Relaxed structures: P-3m1 Ag2BaS2(10-11) on Cmcm La3TaO7(110)

3 cells of Ag2BaS2(10-11) on 2 of La3TaO7(110), with [01-1-1] along [1-1-2]; the film is strained by +3.2% and −4.7% in the plane and +0.8% along its normal. The learned potential PET-MAD placed the film on the substrate, for up to three pairs of terminations. DFT then relaxed up to 6 Å on each side of the interface, with the rest of the substrate held and the rest of the film rigid, and the same atoms of each slab alone.

The interface (42 Ag, 21 Ba, 36 La, 84 O, 42 S and 12 Ta atoms), relaxed in r2SCAN+rVV10:
237
Lattice="6.7355 7.7489 0 -6.7355 7.7489 0 0 0 56" pbc="T T F"
La -5.806 7.46 7.497
La 0.929 7.46 7.497
O -0.366 5.897 7.786
O -0.366 13.646 7.786
O -0.387 1.552 7.988
O -0.387 9.302 7.988
La -2.535 9.97 8.03
La 4.2 9.97 8.03
O -3.55 7.87 8.298
O 3.185 7.871 8.298
O 2.893 4.067 8.366
O 2.893 11.816 8.366
O -5.714 7.399 9.918
O 1.021 7.399 9.918
La -0.913 5.717 9.97
O -4.234 9.728 10.039
O 2.501 9.728 10.039
La -0.913 13.466 9.97
O -1.919 3.411 10.091
O -1.919 11.16 10.091
Ta 2.781 3.961 10.261
Ta -3.777 7.796 10.298
Ta 2.958 7.796 10.298
Ta 2.781 11.709 10.261
La -0.011 1.91 10.379
La -0.011 9.659 10.379
O 0.909 4.203 10.496
O 0.909 11.952 10.496
O -3.456 5.848 10.591
O 3.28 5.848 10.591
O -1.878 8.062 10.567
O 4.858 8.062 10.567
O -4.128 8.001 12.217
O 2.607 8.001 12.217
O 2.892 3.675 12.27
O 2.892 11.423 12.27
O -0.632 5.85 12.368
O -0.632 13.599 12.368
O -0.371 1.937 12.716
O -0.371 9.686 12.716
La -5.043 5.812 12.91
La 1.692 5.812 12.91
La -1.681 3.874 13.367
La -1.681 7.749 13.367
La 5.055 7.749 13.367
La -1.681 11.623 13.367
La 1.682 1.937 13.823
La 1.682 9.686 13.823
O -2.991 5.812 14.017
O 3.745 5.812 14.017
O -2.776 9.686 14.337
O 3.96 9.686 14.337
O 0.796 4.141 14.552
O -5.939 7.482 14.552
O 0.796 7.482 14.552
O 0.796 11.89 14.552
O 0.15 1.937 16.083
O -1.511 4.141 16.107
O -1.511 7.482 16.107
O 5.224 7.482 16.107
O 0.15 9.686 16.083
O -1.511 11.89 16.107
La -3.369 5.812 16.322
La 3.366 5.812 16.322
Ta 0.423 3.874 16.488
Ta -6.312 7.749 16.488
Ta 0.423 7.749 16.488
Ta 0.423 11.623 16.488
La -2.52 9.686 16.654
La 4.216 9.686 16.654
O 2.358 3.608 16.869
O 0.696 5.812 16.893
O -4.378 8.016 16.869
O 2.358 8.016 16.869
O 2.358 11.357 16.869
O 0.696 13.561 16.893
O 0.05 0.267 18.424
O 0.05 3.608 18.424
O 0.05 8.016 18.424
O 0.05 11.357 18.424
O -3.113 5.812 18.64
O 3.622 5.812 18.64
O -2.898 9.686 18.959
O 3.837 9.686 18.959
La -0.835 5.812 19.154
La -0.835 13.561 19.154
La 2.527 3.875 19.61
La -4.208 7.749 19.61
La 2.527 7.749 19.61
La 2.527 11.623 19.61
La -0.846 1.937 20.066
La -0.846 9.686 20.066
O 1.185 5.774 20.253
O 1.216 13.576 20.334
O 1.445 9.812 20.61
O 1.456 1.915 20.665
O 4.874 7.507 20.689
O -1.815 4.137 20.762
O -2.02 7.509 20.752
O -1.736 11.894 20.784
O 2.653 7.544 22.105
O 2.702 4.138 22.31
O -2.446 9.715 22.432
O 4.288 9.751 22.357
La 0.946 5.89 22.555
O -0.117 8.158 22.564
O 2.754 12.039 22.616
La 0.769 13.65 22.605
Ta -2.077 3.892 22.66
Ta -1.993 7.813 22.732
Ta 4.574 7.754 22.655
Ta -2.147 11.651 22.703
O -0.263 0.392 22.781
O -4.001 7.396 22.861
O -1.631 5.838 23.039
La 1.695 9.686 22.964
O -0.154 3.607 23.063
O 4.923 5.874 23.089
La -5.07 9.66 23.057
O -0.177 11.398 23.068
O 3.85 7.941 24.487
O -2.045 7.882 24.696
O -2.351 11.588 24.672
O -2.326 3.765 24.764
O 1.434 5.579 24.792
La -3.349 5.917 24.947
O 1.186 13.363 24.938
O 1.111 9.812 25.267
O 1.124 2.213 25.354
La -0.051 4.013 25.546
La 3.506 5.832 25.497
La -0.096 11.675 25.596
Ba 3.465 9.574 26.404
Ba -0.69 8.483 26.804
S -0.834 14.276 27.36
Ba -5.232 8.765 27.463
S -2.928 6.492 27.754
S 1.638 6.679 27.775
S -2.814 10.665 28.038
S -0.798 3.063 28.261
S 1.334 10.878 28.292
Ag 1.398 13.411 28.529
Ag 3.981 6.809 28.85
Ag 2.132 4.404 28.887
Ag -0.562 5.564 28.929
Ag -3.056 4.014 29.075
Ag -1.036 12.074 29.063
Ag -2.988 6.66 30.366
Ag 1.539 6.696 30.581
Ag -0.566 14.467 30.619
S -5.179 7.978 30.907
S -0.712 7.881 30.98
S 3.812 7.98 31.097
Ba -0.693 2.312 31.245
Ba -2.904 9.987 31.175
Ba 1.5 10.008 31.215
S 1.603 4.341 31.596
S -2.972 4.387 31.667
S -0.726 12.134 31.652
Ag -0.694 5.624 32.316
Ag 3.797 5.624 32.316
Ag 1.551 13.373 32.316
Ag -5.18 8.35 33.685
Ag -0.69 8.35 33.685
Ag 3.801 8.35 33.685
S -0.69 1.832 34.399
S -2.935 9.581 34.399
S 1.555 9.581 34.399
Ba -2.937 3.941 34.682
Ba 1.554 3.941 34.682
Ba -0.692 11.69 34.682
S -5.184 6.049 34.962
S -0.694 6.049 34.962
S 3.796 6.049 34.962
Ag -2.939 7.29 35.681
Ag 1.551 7.29 35.681
Ag 6.042 7.29 35.681
Ag -0.69 2.267 37.05
Ag -2.935 10.016 37.05
Ag 1.556 10.016 37.05
S -2.935 3.498 37.764
S 1.556 3.498 37.764
S -0.69 11.247 37.764
Ba -0.692 5.607 38.047
Ba 3.799 5.607 38.047
Ba 1.554 13.356 38.047
S -2.939 7.715 38.328
S 1.551 7.715 38.328
S 6.042 7.715 38.328
Ag -5.184 8.956 39.046
Ag -0.694 8.956 39.046
Ag 3.797 8.956 39.046
Ag -2.935 3.933 40.415
Ag 1.556 3.933 40.415
Ag -0.69 11.682 40.415
S -0.69 5.164 41.13
S 3.801 5.164 41.13
S 1.555 12.913 41.13
Ba -2.937 7.273 41.412
Ba 1.554 7.273 41.412
Ba 6.044 7.273 41.412
S -5.184 9.381 41.693
S -0.694 9.381 41.693
S 3.796 9.381 41.693
Ag -0.694 2.873 42.411
Ag -2.939 10.622 42.411
Ag 1.552 10.622 42.411
Ag -0.69 5.599 43.78
Ag 3.801 5.599 43.78
Ag 1.556 13.348 43.78
S -2.935 6.79 44.451
S 1.555 6.79 44.451
S -0.69 14.539 44.451
Ba -5.183 8.96 44.768
Ba -0.693 8.96 44.768
Ba 3.797 8.96 44.768
S -0.694 3.312 45.152
S -2.94 11.061 45.152
S 1.551 11.061 45.152
Ag -2.941 4.517 45.937
Ag 1.549 4.517 45.937
Ag -0.696 12.265 45.937
Ag -2.937 7.259 46.98
Ag 1.553 7.259 46.98
Ag 6.043 7.259 46.98
S -5.181 8.509 47.823
S -0.69 8.509 47.823
S 3.8 8.509 47.823
Ba -0.69 2.777 48.29
Ba -2.935 10.526 48.29
Ba 1.555 10.526 48.29
Ag -5.182 6.077 48.385
Ag -0.692 6.077 48.385
Ag 3.799 6.077 48.385
S -2.936 4.875 48.556
S 1.554 4.875 48.556
S -0.691 12.624 48.556

The strained slab of P-3m1 Ag2BaS2(10-11) alone (42 Ag, 21 Ba and 42 S atoms), relaxed in r2SCAN+rVV10:
105
Lattice="6.7355 7.7489 0 -6.7355 7.7489 0 0 0 34.56" pbc="T T F"
S -2.929 6.346 6.788
S 1.562 6.346 6.788
S -0.683 14.095 6.788
Ag -0.684 5.166 6.965
Ag 3.807 5.166 6.965
Ag 1.561 12.915 6.965
Ba -5.173 8.453 7.064
Ba -0.683 8.453 7.064
Ba 3.807 8.453 7.064
S -0.683 2.73 7.501
S -2.928 10.479 7.501
S 1.562 10.479 7.501
Ag -2.929 3.973 8.316
Ag 1.562 3.974 8.316
Ag -0.684 11.722 8.316
Ag -2.927 6.684 9.392
Ag 1.563 6.684 9.392
Ag -0.682 14.433 9.392
S -5.172 7.909 10.176
S -0.682 7.909 10.176
S 3.808 7.909 10.176
Ba -0.682 2.265 10.557
Ba -2.927 10.014 10.557
Ba 1.563 10.014 10.557
S -2.928 4.438 10.865
S 1.563 4.438 10.865
S -0.683 12.187 10.865
Ag -0.683 5.639 11.549
Ag 3.807 5.639 11.549
Ag 1.562 13.388 11.549
Ag -5.169 8.364 12.918
Ag -0.679 8.364 12.918
Ag 3.811 8.364 12.918
S -0.679 1.846 13.632
S -2.924 9.595 13.632
S 1.566 9.595 13.632
Ba -2.926 3.956 13.915
Ba 1.564 3.956 13.915
Ba -0.681 11.704 13.915
S -5.174 6.063 14.195
S -0.684 6.063 14.195
S 3.807 6.063 14.195
Ag -2.928 7.305 14.914
Ag 1.562 7.305 14.914
Ag 6.052 7.305 14.914
Ag -0.679 2.281 16.283
Ag -2.924 10.03 16.283
Ag 1.566 10.03 16.283
S -2.924 3.512 16.998
S 1.566 3.512 16.998
S -0.679 11.261 16.998
Ba -0.681 5.622 17.28
Ba 3.809 5.622 17.28
Ba 1.564 13.37 17.28
S -2.929 7.729 17.561
S 1.562 7.729 17.561
S 6.052 7.729 17.561
Ag -5.174 8.97 18.279
Ag -0.683 8.97 18.279
Ag 3.807 8.971 18.279
Ag -2.924 3.947 19.649
Ag 1.566 3.947 19.649
Ag -0.679 11.696 19.649
S -0.679 5.178 20.363
S 3.811 5.178 20.363
S 1.566 12.927 20.363
Ba -2.926 7.287 20.645
Ba 1.564 7.287 20.645
Ba 6.054 7.288 20.645
S -5.174 9.395 20.926
S -0.684 9.395 20.926
S 3.807 9.395 20.926
Ag -0.683 2.888 21.644
Ag -2.928 10.636 21.644
Ag 1.562 10.636 21.644
Ag -0.679 5.613 23.014
Ag 3.811 5.613 23.014
Ag 1.566 13.362 23.014
S -2.925 6.805 23.684
S 1.566 6.805 23.684
S -0.68 14.554 23.684
Ba -5.173 8.975 24.001
Ba -0.682 8.975 24.001
Ba 3.808 8.975 24.001
S -0.684 3.327 24.385
S -2.929 11.075 24.385
S 1.561 11.075 24.385
Ag -2.931 4.531 25.17
Ag 1.559 4.531 25.17
Ag -0.686 12.28 25.17
Ag -2.927 7.274 26.213
Ag 1.563 7.274 26.213
Ag 6.054 7.274 26.213
S -5.17 8.523 27.056
S -0.68 8.523 27.056
S 3.81 8.523 27.056
Ba -0.68 2.791 27.523
Ba -2.925 10.54 27.523
Ba 1.565 10.54 27.523
Ag -5.171 6.091 27.619
Ag -0.681 6.091 27.619
Ag 3.809 6.091 27.619
S -2.926 4.889 27.789
S 1.565 4.889 27.789
S -0.681 12.638 27.789

The interface (42 Ag, 21 Ba, 36 La, 84 O, 42 S and 12 Ta atoms), relaxed in r2SCAN+rVV10:
237
Lattice="6.7355 7.7489 0 -6.7355 7.7489 0 0 0 56" pbc="T T F"
O -4.432 9.177 6.742
O 2.303 9.177 6.742
La -5.559 7.751 7.75
La 1.176 7.751 7.75
La -2.728 9.779 8.002
La 4.007 9.779 8.002
O -0.515 1.352 8.383
O -0.515 9.101 8.383
O -3.386 7.594 8.785
O 3.35 7.594 8.785
O -3.084 4.165 8.894
O -3.084 11.914 8.894
O -5.702 7.422 10.247
O 1.033 7.422 10.247
O -4.133 9.726 10.216
O 2.603 9.726 10.216
O 1.021 4.251 10.411
La -0.928 5.769 10.436
O 1.021 12 10.411
La -0.928 13.518 10.436
Ta 2.922 3.9 10.642
Ta 2.922 11.649 10.642
La -0.088 1.972 10.701
Ta -3.762 7.76 10.691
Ta 2.973 7.76 10.691
La -0.088 9.721 10.701
O -3.491 5.852 11.087
O 3.245 5.852 11.087
O -1.85 8.01 11.088
O 4.886 8.01 11.088
O -1.809 3.628 11.15
O -1.809 11.377 11.15
O 2.667 3.633 12.616
O -0.605 5.842 12.642
O -4.158 8.04 12.593
O 2.577 8.04 12.593
O 2.667 11.382 12.616
O -0.605 13.591 12.642
O -0.371 1.937 13.056
O -0.371 9.686 13.056
La -5.043 5.812 13.251
La 1.692 5.812 13.251
La -1.681 3.874 13.707
La -1.681 7.749 13.707
La 5.055 7.749 13.707
La -1.681 11.623 13.707
La 1.682 1.937 14.163
La 1.682 9.686 14.163
O -2.991 5.812 14.358
O 3.745 5.812 14.358
O -2.776 9.686 14.677
O 3.96 9.686 14.677
O 0.796 4.141 14.893
O -5.939 7.482 14.893
O 0.796 7.482 14.893
O 0.796 11.89 14.893
O 0.15 1.937 16.424
O -1.511 4.141 16.448
O -1.511 7.482 16.448
O 5.224 7.482 16.448
O 0.15 9.686 16.424
O -1.511 11.89 16.448
La -3.369 5.812 16.663
La 3.366 5.812 16.663
Ta 0.423 3.874 16.829
Ta -6.312 7.749 16.829
Ta 0.423 7.749 16.829
Ta 0.423 11.623 16.829
La -2.52 9.686 16.995
La 4.216 9.686 16.995
O 2.358 3.608 17.21
O 0.696 5.812 17.234
O -4.378 8.016 17.21
O 2.358 8.016 17.21
O 2.358 11.357 17.21
O 0.696 13.561 17.234
O 0.05 0.267 18.765
O 0.05 3.608 18.765
O 0.05 8.016 18.765
O 0.05 11.357 18.765
O -3.113 5.812 18.98
O 3.622 5.812 18.98
O -2.898 9.686 19.299
O 3.837 9.686 19.299
La -0.835 5.812 19.494
La -0.835 13.561 19.494
La 2.527 3.875 19.95
La -4.208 7.749 19.95
La 2.527 7.749 19.95
La 2.527 11.623 19.95
La -0.846 1.937 20.407
La -0.846 9.686 20.407
O 1.169 13.484 20.635
O 1.157 5.782 20.729
O -1.839 7.518 21.031
O 4.921 7.504 21.035
O 1.463 9.72 21.003
O 1.442 1.97 21.052
O -1.821 11.914 21.056
O -1.6 4.172 21.157
O -4.111 7.434 22.445
O 2.65 7.527 22.425
O -2.465 9.712 22.533
O 4.428 9.725 22.631
O 2.775 11.845 22.572
O 2.657 4.136 22.704
La 0.878 13.529 22.916
Ta -2.061 3.889 23.036
La 0.947 5.866 23.017
Ta -2.099 7.761 22.993
Ta 4.666 7.751 22.991
Ta -2.161 11.599 22.953
La 1.822 9.63 23.204
O -0.177 0.306 23.286
O -0.206 8.143 23.262
La -4.964 9.563 23.287
O -0.231 11.205 23.292
O 4.957 5.817 23.395
O -1.76 5.874 23.43
O -0.128 3.623 23.626
O 3.803 7.98 24.684
O -3.004 8.085 24.666
O -2.45 11.412 24.929
O -2.454 3.828 24.975
O 1.418 12.658 25.036
La -3.382 5.933 25.568
La 3.758 5.881 25.647
O 1.414 5.51 25.692
La -0.229 11.334 25.8
La -0.385 4.102 26.095
O -0.978 13.214 26.565
O -1.422 5.955 26.731
Ag -3.481 10.656 27.668
S -5.056 8.866 27.953
Ba 1.372 6.892 28.084
S 4.036 8.716 28.126
S -0.259 9.449 28.158
Ag 2.116 10.275 28.356
Ba -0.363 14.383 28.548
Ba -2.399 7.28 28.665
S 2.225 12.766 28.704
Ag -0.551 2.112 28.884
S 3.758 4.938 28.943
S -0.355 4.62 29.184
Ag -1.282 10.957 29.821
Ag -2.655 3.8 29.871
Ag 1.829 3.681 29.986
Ag -5.1 8.716 30.741
Ag 3.908 8.767 30.66
Ag -0.481 8.68 31.4
S 1.703 7.495 31.636
S -2.762 7.494 31.735
S 6.26 7.489 31.696
Ba 1.767 13.098 31.923
Ba 3.943 5.493 32.036
Ba -0.485 5.339 32.109
S -0.562 11.095 32.296
S 1.767 3.146 32.418
S 3.975 10.886 32.353
Ag -0.509 2.006 33.043
Ag -2.754 9.755 33.043
Ag 1.736 9.755 33.043
Ag -2.75 7.029 34.412
Ag 1.74 7.03 34.412
Ag -0.505 14.778 34.412
S -4.996 5.798 35.127
S -0.505 5.798 35.127
S 3.985 5.798 35.127
Ba -2.752 3.689 35.409
Ba 1.738 3.689 35.409
Ba -0.507 11.438 35.409
S -0.509 1.581 35.69
S -2.755 9.33 35.69
S 1.736 9.33 35.69
Ag -4.999 8.089 36.408
Ag -0.509 8.089 36.408
Ag 3.981 8.089 36.408
Ag -0.505 5.364 37.777
Ag 3.985 5.364 37.777
Ag 1.74 13.112 37.777
S -2.75 4.133 38.492
S 1.74 4.133 38.492
S -0.505 11.881 38.492
Ba -0.507 2.023 38.774
Ba -2.752 9.772 38.774
Ba 1.738 9.772 38.774
S -5 7.664 39.055
S -0.509 7.664 39.055
S 3.981 7.664 39.055
Ag -2.754 6.423 39.773
Ag 1.736 6.423 39.773
Ag -0.509 14.172 39.773
Ag -2.75 3.697 41.143
Ag 1.74 3.697 41.143
Ag -0.505 11.447 41.143
S -0.505 2.466 41.857
S -2.75 10.216 41.857
S 1.74 10.216 41.857
Ba -4.997 8.106 42.139
Ba -0.507 8.106 42.139
Ba 3.983 8.106 42.139
S -2.755 5.998 42.42
S 1.736 5.998 42.42
S -0.509 13.747 42.42
Ag -0.509 4.757 43.139
Ag 3.981 4.757 43.139
Ag 1.736 12.506 43.139
Ag -0.505 2.032 44.508
Ag -2.75 9.78 44.508
Ag 1.74 9.78 44.508
S -4.996 8.589 45.179
S -0.505 8.589 45.179
S 3.985 8.589 45.179
Ba -2.754 6.419 45.496
Ba 1.737 6.419 45.496
Ba -0.508 14.168 45.496
S -0.51 4.318 45.879
S -2.755 12.067 45.879
S 1.735 12.067 45.879
Ag 1.733 3.114 46.664
Ag -0.512 10.863 46.664
Ag 3.979 10.863 46.664
Ag -4.998 8.12 47.707
Ag -0.508 8.12 47.707
Ag 3.983 8.12 47.707
S -2.751 6.87 48.55
S 1.739 6.87 48.55
S -0.506 14.619 48.55
Ba -0.506 4.853 49.017
Ba 3.985 4.853 49.017
Ba 1.739 12.602 49.017
Ag -0.507 1.553 49.113
Ag -2.752 9.302 49.113
Ag 1.738 9.302 49.113
S 1.739 2.755 49.283
S -0.506 10.504 49.283
S 3.984 10.504 49.283

The interface (42 Ag, 21 Ba, 36 La, 84 O, 42 S and 12 Ta atoms), relaxed in r2SCAN+rVV10:
237
Lattice="6.7355 7.7489 0 -6.7355 7.7489 0 0 0 57.6" pbc="T T F"
O -4.521 6.614 7.1
O 2.215 6.614 7.1
La -2.741 5.746 8.028
La 3.994 5.746 8.028
La -5.601 7.738 8.513
La 1.134 7.738 8.513
O -0.662 6.452 8.74
O -0.662 14.2 8.74
O -3.493 7.333 9.557
O 3.242 7.333 9.557
O -3.114 4.261 9.654
O 3.622 4.261 9.654
O -5.792 7.537 11.026
O 0.943 7.537 11.026
La -0.87 5.791 11.144
O -4.265 9.7 11.054
O 2.471 9.7 11.054
La -0.87 13.54 11.144
O 0.991 4.189 11.201
O 0.991 11.938 11.201
Ta 2.91 3.84 11.41
Ta 2.91 11.589 11.41
Ta -3.796 7.778 11.451
Ta 2.94 7.778 11.451
La -0.139 2.006 11.585
La -0.139 9.755 11.585
O -1.884 8.065 11.787
O 4.851 8.065 11.787
O -1.847 3.606 11.928
O -3.586 5.845 11.878
O 3.149 5.845 11.878
O -1.847 11.355 11.928
O 2.652 3.614 13.386
O -4.146 8.023 13.371
O 2.59 8.023 13.371
O 2.652 11.363 13.386
O -0.605 5.863 13.452
O -0.605 13.612 13.452
O -0.371 1.937 13.829
O -0.371 9.686 13.829
La -5.043 5.812 14.024
La 1.692 5.812 14.024
La -1.681 3.874 14.48
La -1.681 7.749 14.48
La 5.055 7.749 14.48
La -1.681 11.623 14.48
La 1.682 1.937 14.936
La 1.682 9.686 14.936
O -2.991 5.812 15.131
O 3.745 5.812 15.131
O -2.776 9.686 15.45
O 3.96 9.686 15.45
O 0.796 4.141 15.666
O -5.939 7.482 15.666
O 0.796 7.482 15.666
O 0.796 11.89 15.666
O 0.15 1.937 17.197
O -1.511 4.141 17.221
O -1.511 7.482 17.221
O 5.224 7.482 17.221
O 0.15 9.686 17.197
O -1.511 11.89 17.221
La -3.369 5.812 17.436
La 3.366 5.812 17.436
Ta 0.423 3.874 17.602
Ta -6.312 7.749 17.602
Ta 0.423 7.749 17.602
Ta 0.423 11.623 17.602
La -2.52 9.686 17.768
La 4.216 9.686 17.768
O 2.358 3.608 17.983
O 0.696 5.812 18.007
O -4.378 8.016 17.983
O 2.358 8.016 17.983
O 2.358 11.357 17.983
O 0.696 13.561 18.007
O 0.05 0.267 19.538
O 0.05 3.608 19.538
O 0.05 8.016 19.538
O 0.05 11.357 19.538
O -3.113 5.812 19.753
O 3.622 5.812 19.753
O -2.898 9.686 20.073
O 3.837 9.686 20.073
La -0.835 5.812 20.267
La -0.835 13.561 20.267
La 2.527 3.875 20.724
La -4.208 7.749 20.724
La 2.527 7.749 20.724
La 2.527 11.623 20.724
La -0.846 1.937 21.18
La -0.846 9.686 21.18
O 1.16 5.785 21.495
O 1.15 13.498 21.506
O 1.461 9.763 21.698
O 1.447 1.974 21.805
O -1.829 7.498 21.771
O -1.83 11.904 21.815
O 4.957 7.486 21.867
O -1.552 4.141 21.97
O -4.06 7.469 23.157
O 2.682 7.495 23.159
O -2.341 9.715 23.335
O 4.513 9.723 23.381
O 2.694 4.133 23.459
O 2.845 11.91 23.454
La 1.023 5.855 23.715
Ta -2.054 7.673 23.723
Ta -2.12 11.651 23.726
La 1.068 13.609 23.709
Ta 4.644 7.705 23.812
Ta -2.006 3.872 23.88
O -0.173 8.104 23.976
La 1.735 9.676 23.974
O -0.166 0.277 24.135
O -1.596 5.831 24.141
La -4.965 9.588 24.071
O -0.145 11.423 24.057
O 5.014 5.821 24.229
O 0.003 3.627 24.487
O -2.975 8.062 25.38
O 3.614 8.221 25.412
O -2.379 11.228 25.693
O -2.292 3.447 25.803
O 1.671 10.914 26.116
La -0.253 11.825 26.572
La -0.252 3.344 26.961
O 1.598 2.053 27.082
La -2.807 9.446 27.082
La 3.221 9.65 27.111
O -0.662 9.992 27.689
O -1.399 1.76 27.998
S -0.228 13.814 28.998
S -2.538 6.894 29.343
Ag 4.059 5.197 29.401
Ag -4.495 5.309 29.45
S 2.065 6.802 29.416
Ba -5.234 8.708 29.462
Ag -0.288 5.796 29.782
Ba -0.162 9.092 29.85
Ba 4.622 8.45 30.114
S -2.849 10.601 30.184
S 2.422 10.66 30.155
S -0.188 3.342 30.352
Ag -2.424 4.289 31.127
Ag 2.024 4.257 31.147
Ag -0.209 12.812 31.177
Ag -2.474 7.034 31.916
Ag 1.703 6.929 31.97
S -4.74 8.298 32.918
S -0.257 8.293 33.008
Ag -0.212 14.976 33.067
S 4.291 8.338 33.156
Ba -2.524 10.347 33.263
Ba 2.06 10.366 33.281
Ba -0.195 2.78 33.373
S -2.488 4.909 33.633
S -0.226 12.431 33.577
S 2.07 4.9 33.661
Ag -4.708 6.024 34.346
Ag -0.217 6.024 34.346
Ag 4.273 6.024 34.346
Ag -4.704 8.749 35.715
Ag -0.213 8.749 35.715
Ag 4.277 8.749 35.715
S -0.214 2.231 36.43
S -2.459 9.98 36.43
S 2.032 9.98 36.43
Ba -2.461 4.341 36.712
Ba 2.03 4.341 36.712
Ba -0.215 12.09 36.712
S -4.708 6.449 36.993
S -0.218 6.449 36.993
S 4.273 6.449 36.993
Ag -2.463 7.69 37.711
Ag 2.028 7.69 37.711
Ag 6.518 7.69 37.711
Ag -0.213 2.666 39.081
Ag -2.459 10.415 39.081
Ag 2.032 10.415 39.081
S -2.459 3.897 39.795
S 2.032 3.897 39.795
S -0.214 11.646 39.795
Ba -4.706 6.007 40.077
Ba -0.215 6.007 40.077
Ba 4.275 6.007 40.077
S -0.218 0.366 40.358
S -2.463 8.115 40.358
S 2.027 8.115 40.358
Ag -4.708 9.356 41.076
Ag -0.217 9.356 41.076
Ag 4.273 9.356 41.076
Ag -2.459 4.332 42.446
Ag 2.032 4.332 42.446
Ag -0.213 12.081 42.446
S -4.704 5.563 43.16
S -0.214 5.563 43.16
S 4.277 5.563 43.16
Ba -2.461 7.673 43.443
Ba 2.03 7.673 43.443
Ba 6.52 7.673 43.443
S -4.708 9.781 43.723
S -0.218 9.781 43.723
S 4.273 9.781 43.723
Ag -0.217 3.273 44.442
Ag -2.463 11.022 44.442
Ag 2.028 11.022 44.442
Ag -4.704 5.998 45.811
Ag -0.213 5.998 45.811
Ag 4.277 5.998 45.811
S -2.459 7.19 46.482
S 2.031 7.19 46.482
S -0.214 14.939 46.482
Ba -4.707 9.36 46.799
Ba -0.217 9.36 46.799
Ba 4.274 9.36 46.799
S -0.218 3.712 47.182
S -2.463 11.461 47.182
S 2.027 11.461 47.182
Ag -2.465 4.916 47.967
Ag 2.025 4.916 47.967
Ag -0.22 12.665 47.967
Ag -2.461 7.659 49.01
Ag 2.029 7.659 49.01
Ag 6.52 7.659 49.01
S -4.705 8.908 49.853
S -0.214 8.908 49.853
S 4.276 8.908 49.853
Ba -0.214 3.176 50.32
Ba -2.459 10.925 50.32
Ba 2.031 10.925 50.32
Ag -4.706 6.476 50.416
Ag -0.215 6.476 50.416
Ag 4.275 6.476 50.416
S -2.46 5.275 50.587
S 2.03 5.275 50.587
S -0.215 13.024 50.587
